Relaxed crystal structures

InTaNF3 (Cmc21), relaxed in HSE06:
{"group": "Cmc2_1", "cell": {"a": 3.388, "b": 15.9, "c": 9.402}, "sites": [["In", "4a", 0.5, 0.338, 0.465], ["Ta", "4a", 0, 0.4236, -0.2346], ["N", "4a", 0.5, 0.5601, 0.1727], ["F", "4a", 0, 0.3071, 0.688], ["F", "4a", 0, 0.37, -0.0561], ["F", "4a", 0, 0.4702, 0.367]]}

InTaOF4 (P4/mmm), relaxed in HSE06:
{"group": "P4/mmm", "cell": {"a": 5.885, "c": 3.851}, "sites": [["In", "1a", 0, 0, 0], ["Ta", "1d", 0.5, 0.5, 0.5], ["O", "1c", 0.5, 0.5, 0], ["F", "4k", 0.2677, 0.2677, 0.5]]}

InTaO2F2 (P4/mmm), relaxed in HSE06:
{"group": "P4/mmm", "cell": {"a": 3.875, "c": 6.648}, "sites": [["In", "1d", 0.5, 0.5, 0.5], ["Ta", "1a", 0, 0, 0], ["O", "2f", 0, 0.5, 0], ["F", "2g", 0, 0, 0.2991]]}

InTaO3F2 (Pmma), relaxed in HSE06:
{"group": "Pmma", "cell": {"a": 7.501, "b": 4.105, "c": 6.24}, "sites": [["In", "2e", 0.25, 0, 0.0353], ["Ta", "2c", 0, 0, 0.5], ["O", "2e", 0.25, 0, 0.4099], ["O", "4i", 0.9458, 0, 0.2048], ["F", "2f", 0.25, 0.5, 0.0864], ["F", "2d", 0, 0.5, 0.5]]}

InTaO2F4 (P21/c), relaxed in HSE06:
{"group": "P2_1/c", "cell": {"a": 8.093, "b": 5.404, "c": 5.503, "beta": 92.22}, "sites": [["Ta", "2a", 0, 0, 0], ["In", "2b", 0.5, 0, 0], ["O", "4e", 0.9721, 0.2511, 0.2472], ["F", "4e", 0.2462, 0.0696, 0.0138], ["F", "4e", 0.5401, 0.1708, 0.3281]]}

InTa(CN2)F4 (I-4m2), relaxed in HSE06:
{"group": "I-4m2", "cell": {"a": 8.196, "c": 6.426}, "sites": [["In", "2a", 0, 0, 0], ["Ta", "2c", 0, 0.5, 0.25], ["C", "2d", 0, 0.5, 0.75], ["N", "4f", 0, 0.5, 0.5621], ["F", "8i", 0.265, 0, 0.7518]]}

In4Ta4O3(CN2)F16 (I4mm), no spin, relaxed in HSE06:
{"group": "I4mm", "cell": {"a": 8.453, "c": 18.054}, "sites": [["In", "4b", 0, 0.5, 0.03], ["In", "4b", 0, 0.5, 0.2587], ["Ta", "2a", 0, 0, 0.1064], ["Ta", "2a", 0, 0, 0.3202], ["Ta", "2a", 0, 0, 0.6785], ["Ta", "2a", 0, 0, 0.8931], ["O", "2a", 0, 0, -0.0033], ["O", "2a", 0, 0, 0.2095], ["O", "2a", 0, 0, 0.7799], ["N", "2a", 0, 0, 0.427], ["N", "2a", 0, 0, 0.5606], ["C", "2a", 0, 0, 0.4949], ["F", "8d", 0.2294, 0, 0.1013], ["F", "8d", 0.2277, 0, 0.3163], ["F", "8d", 0.2274, 0, 0.6687], ["F", "8d", 0.2273, 0, 0.8878]]}

In5Ta5O4(CN2)F20 (Pm), no spin, relaxed in HSE06:
{"group": "Pm", "cell": {"a": 7.136, "b": 5.902, "c": 21.929, "beta": 125.88}, "sites": [["In", "1b", 0.5, 0.5, 0.004], ["In", "1b", 0.5226, 0.5, 0.1853], ["In", "1b", 0.6215, 0.5, 0.4491], ["In", "1b", 0.4472, 0.5, 0.6338], ["In", "1b", 0.4574, 0.5, 0.8177], ["Ta", "1a", -0.0179, 0, -0.0175], ["Ta", "1a", 0.029, 0, 0.1676], ["Ta", "1a", 0.0438, 0, 0.3454], ["Ta", "1a", -0.0501, 0, 0.6225], ["Ta", "1a", -0.049, 0, 0.7997], ["O", "1a", 0.0073, 0, 0.0707], ["O", "1a", 0.0427, 0, 0.2547], ["O", "1a", -0.0538, 0, 0.705], ["O", "1a", -0.0508, 0, 0.8827], ["N", "1a", 0.0327, 0, 0.432], ["N", "1a", 0.9634, 0, 0.5275], ["C", "1a", -0.0014, 0, 0.4806], ["F", "2c", 0.2143, 0.2297, 0.0149], ["F", "2c", 0.7446, 0.2305, 0.9362], ["F", "2c", 0.2608, 0.2306, 0.203], ["F", "2c", 0.7904, 0.2294, 0.1199], ["F", "2c", 0.2834, 0.2291, 0.3883], ["F", "2c", 0.8117, 0.233, 0.2964], ["F", "2c", 0.1859, 0.2319, 0.6621], ["F", "2c", 0.7162, 0.2311, 0.5697], ["F", "2c", 0.1856, 0.2301, 0.8374], ["F", "2c", 0.7147, 0.2327, 0.7478]]}

In4Ta4O3(CN2)F16 (P4mm), no spin, relaxed in HSE06:
{"group": "P4mm", "cell": {"a": 5.928, "c": 18.119}, "sites": [["In", "1b", 0.5, 0.5, 0.917], ["In", "1b", 0.5, 0.5, 0.1311], ["In", "1b", 0.5, 0.5, 0.347], ["In", "1b", 0.5, 0.5, 0.5659], ["Ta", "1a", 0, 0, 0.0016], ["Ta", "1a", 0, 0, 0.2165], ["Ta", "1a", 0, 0, 0.4311], ["Ta", "1a", 0, 0, 0.6442], ["O", "1a", 0, 0, 0.1022], ["O", "1a", 0, 0, 0.3172], ["O", "1a", 0, 0, 0.5323], ["N", "1a", 0, 0, 0.751], ["C", "1a", 0, 0, 0.8187], ["N", "1a", 0, 0, 0.8844], ["F", "4d", 0.2307, 0.2307, 0.9941], ["F", "4d", 0.2298, 0.2298, 0.2081], ["F", "4d", 0.2294, 0.2294, 0.4229], ["F", "4d", 0.229, 0.229, 0.6373]]}

In5Ta5O4(CN2)F20 (P4/nmm), relaxed in HSE06:
{"group": "P4/nmm", "origin": 2, "cell": {"a": 8.393, "c": 21.832}, "sites": [["In", "2c", 0.25, 0.25, 0.5828], ["In", "2c", 0.25, 0.25, 0.7569], ["In", "2c", 0.25, 0.25, 0.9333], ["In", "2c", 0.25, 0.25, 0.1115], ["In", "2c", 0.25, 0.25, 0.2929], ["Ta", "2a", 0.75, 0.25, 0], ["Ta", "4f", 0.75, 0.25, 0.1762], ["Ta", "4f", 0.75, 0.25, 0.3523], ["O", "4f", 0.75, 0.25, 0.0883], ["O", "4f", 0.75, 0.25, 0.2649], ["N", "4f", 0.75, 0.25, 0.4447], ["C", "2b", 0.75, 0.25, 0.5], ["F", "8i", 0.25, 0.5187, 0.6471], ["F", "8i", 0.25, 0.5197, 0.8233], ["F", "8i", 0.25, 0.5199, 0.9999], ["F", "8i", 0.25, 0.5202, 0.1764], ["F", "8i", 0.25, 0.5208, 0.3529]]}

In5Ta5O4(CN2)F20 (P4mm), relaxed in HSE06:
{"group": "P4mm", "cell": {"a": 8.378, "c": 21.967}, "sites": [["In", "1a", 0, 0, 0.5818], ["In", "1a", 0, 0, 0.7568], ["In", "1a", 0, 0, 0.9331], ["In", "1a", 0, 0, 0.1109], ["In", "1a", 0, 0, 0.2912], ["In", "1b", 0.5, 0.5, 0.4149], ["In", "1b", 0.5, 0.5, 0.2417], ["In", "1b", 0.5, 0.5, 0.0655], ["In", "1b", 0.5, 0.5, 0.8872], ["In", "1b", 0.5, 0.5, 0.7052], ["Ta", "2c", 0.5, 0, 0.0047], ["Ta", "2c", 0.5, 0, 0.181], ["Ta", "2c", 0.5, 0, 0.3567], ["Ta", "2c", 0.5, 0, 0.6517], ["Ta", "2c", 0.5, 0, 0.8282], ["O", "2c", 0.5, 0, 0.0886], ["O", "2c", 0.5, 0, 0.2651], ["O", "2c", 0.5, 0, 0.7351], ["O", "2c", 0.5, 0, 0.9119], ["N", "2c", 0.5, 0, 0.4444], ["N", "2c", 0.5, 0, 0.5546], ["C", "2c", 0.5, 0, 0.5006], ["F", "4e", 0.2691, 0, 0.6457], ["F", "4e", 0.2698, 0, 0.8224], ["F", "4e", 0.2699, 0, 0.9991], ["F", "4e", 0.2702, 0, 0.1755], ["F", "4e", 0.2708, 0, 0.3513], ["F", "4f", 0.2315, 0.5, 0.3519], ["F", "4f", 0.2304, 0.5, 0.1759], ["F", "4f", 0.2302, 0.5, 0.9992], ["F", "4f", 0.2298, 0.5, 0.8225], ["F", "4f", 0.2289, 0.5, 0.6453]]}

In5Ta5O4(CN2)F20 (Cm), relaxed in HSE06:
{"group": "Cm", "cell": {"a": 11.285, "b": 8.437, "c": 17.909, "beta": 112.67}, "sites": [["In", "2a", 0.1826, 0, 0.4128], ["In", "2a", 0.3532, 0, 0.2661], ["In", "2a", 0.4364, 0, 0.0774], ["In", "2a", 0.5606, 0, 0.9012], ["In", "2a", 0.6891, 0, 0.7185], ["Ta", "2a", -0.0037, 0, 0.0126], ["Ta", "2a", 0.8672, 0, 0.1822], ["Ta", "2a", 0.1118, 0, 0.8378], ["Ta", "2a", 0.7247, 0, 0.3448], ["Ta", "2a", 0.2331, 0, 0.6664], ["O", "2a", 0.9211, 0, 0.0955], ["O", "2a", 0.0682, 0, 0.932], ["O", "2a", 0.8137, 0, 0.2764], ["O", "2a", 0.1595, 0, 0.7451], ["N", "2a", 0.8738, 0, 0.4492], ["N", "2a", 0.0642, 0, 0.5721], ["C", "2a", -0.0315, 0, 0.5113], ["F", "2a", 0.5956, 0, 0.3933], ["F", "2a", 0.3218, 0, 0.5926], ["F", "2a", 0.1639, 0, 0.0978], ["F", "2a", 0.8251, 0, 0.9303], ["F", "2a", 0.0422, 0, 0.2614], ["F", "2a", 0.9313, 0, 0.7686], ["F", "2a", 0.6886, 0, 0.1118], ["F", "2a", 0.2909, 0, 0.9072], ["F", "2a", 0.5618, 0, 0.2455], ["F", "2a", 0.4049, 0, 0.7524], ["F", "4b", -0.006, 0.2283, 0.0139], ["F", "4b", 0.8666, 0.2283, 0.1872], ["F", "4b", 0.1107, 0.2283, 0.8369], ["F", "4b", 0.7146, 0.2292, 0.3466], ["F", "4b", 0.2409, 0.2285, 0.6665]]}

In5Ta5O4(CN2)F20 (Cm), relaxed in HSE06:
{"group": "Cm", "cell": {"a": 11.303, "b": 8.381, "c": 21.949, "beta": 130.87}, "sites": [["In", "2a", 0.56, 0, 0.413], ["In", "2a", 0.6516, 0, 0.6158], ["In", "2a", 0.6305, 0, 0.7895], ["In", "2a", 0.608, 0, 0.9596], ["In", "2a", 0.6167, 0, 0.1456], ["Ta", "2a", 0.0996, 0, 0.026], ["Ta", "2a", 0.0895, 0, 0.1988], ["Ta", "2a", 0.0991, 0, 0.3771], ["Ta", "2a", 0.1205, 0, 0.6799], ["Ta", "2a", 0.1152, 0, 0.8546], ["O", "2a", 0.096, 0, 0.1083], ["O", "2a", 0.0868, 0, 0.2818], ["O", "2a", 0.1341, 0, 0.7678], ["O", "2a", 0.0927, 0, 0.9298], ["N", "2a", 0.1083, 0, 0.4685], ["N", "2a", 0.1067, 0, 0.5783], ["C", "2a", 0.1073, 0, 0.5243], ["F", "2a", 0.322, 0, 0.0931], ["F", "2a", 0.872, 0, 0.943], ["F", "2a", 0.3172, 0, 0.2726], ["F", "2a", 0.8648, 0, 0.1155], ["F", "2a", 0.3228, 0, 0.4429], ["F", "2a", 0.8737, 0, 0.2998], ["F", "2a", 0.345, 0, 0.7448], ["F", "2a", 0.8952, 0, 0.6051], ["F", "2a", 0.3396, 0, 0.9319], ["F", "2a", 0.8898, 0, 0.7637], ["F", "4b", 0.0973, 0.2297, 1.0186], ["F", "4b", 0.0922, 0.2289, 0.1941], ["F", "4b", 0.0987, 0.2305, 0.3722], ["F", "4b", 0.1192, 0.2305, 0.6732], ["F", "4b", 0.1137, 0.23, 0.8475]]}

In5Ta5O4(CN2)F20 (P2), no spin, relaxed in HSE06:
{"group": "P2", "cell": {"a": 5.878, "b": 5.909, "c": 20.946, "beta": 97.27}, "sites": [["In", "1a", 0, 0, 0], ["In", "2e", 0.0348, 0.8852, 0.5975], ["In", "2e", 0.1388, 0.8579, 0.7927], ["Ta", "1d", 0.5, 0.3825, 0.5], ["Ta", "2e", 0.334, 0.3623, 0.1352], ["Ta", "2e", 0.4236, 0.384, 0.3177], ["C", "1c", 0.5, 0.3021, 0], ["O", "2e", 0.3262, 0.3925, 0.2237], ["O", "2e", 0.4859, 0.3813, 0.5919], ["N", "2e", 0.3577, 0.2992, 0.0373], ["F", "2e", 0.0675, 0.1662, 0.1229], ["F", "2e", 0.1369, 0.6138, 0.1131], ["F", "2e", 0.1962, 0.6128, 0.3275], ["F", "2e", 0.1977, 0.1525, 0.3249], ["F", "2e", 0.2668, 0.1523, 0.4885], ["F", "2e", 0.2671, 0.6126, 0.4887], ["F", "2e", 0.3553, 0.1564, 0.696], ["F", "2e", 0.3566, 0.6163, 0.6944], ["F", "2e", 0.4026, 0.5554, 0.863], ["F", "2e", 0.4701, 0.098, 0.8487]]}
